Relaxed structures from a DFT study of gaseous W(NtBu); name: (tert-butylimido)tungsten

They can include metastable forms and fragments. An ion may have rearranged or come apart. Learned potentials proposed many of the starting structures.

The neutral form of W(NtBu) (4 C, 9 H, 1 N and 1 W atoms, triplet), relaxed in ωB97X-D3(BJ):
15
pbc="F F F"
W 1.274 -2.833 1.06
C -0.13 0.794 1.259
C 0.057 -0.127 0.047
C -1.29 -0.43 -0.62
C 1.037 0.488 -0.959
N 0.618 -1.376 0.515
H -0.557 1.759 0.942
H 0.836 0.982 1.752
H -0.809 0.333 1.992
H -1.75 0.5 -0.99
H -1.978 -0.9 0.099
H -1.153 -1.117 -1.468
H 1.192 -0.192 -1.81
H 2.011 0.674 -0.482
H 0.643 1.444 -1.338

The cation of W(NtBu) (4 C, 9 H, 1 N and 1 W atoms, charge +1, quartet), relaxed in ωB97X-D3(BJ):
15
pbc="F F F"
W -1.552 -2.62 1.185
C 1.022 -0.615 -0.91
C -0.061 -0.102 0.046
C -1.106 0.748 -0.683
C 0.543 0.641 1.243
N -0.757 -1.277 0.576
H 1.567 0.244 -1.328
H 0.579 -1.181 -1.743
H 1.744 -1.256 -0.382
H -0.616 1.642 -1.096
H -1.56 0.19 -1.516
H -1.899 1.078 0.005
H -0.242 0.97 1.941
H 1.075 1.532 0.88
H 1.262 0.006 1.782

The anion of W(NtBu) (4 C, 9 H, 1 N and 1 W atoms, charge -1, quartet), relaxed in ωB97X-D3(BJ):
15
pbc="F F F"
W -1.183 -2.788 1.253
C 0.18 -0.627 -1.286
C -0.069 -0.103 0.14
C -1.07 1.063 0.093
C 1.258 0.381 0.749
N -0.611 -1.144 0.98
H 0.596 0.16 -1.942
H -0.764 -0.992 -1.72
H 0.881 -1.476 -1.255
H -1.266 1.43 1.113
H -0.69 1.899 -0.522
H -2.027 0.716 -0.33
H 1.089 0.741 1.777
H 1.704 1.197 0.152
H 1.972 -0.456 0.799
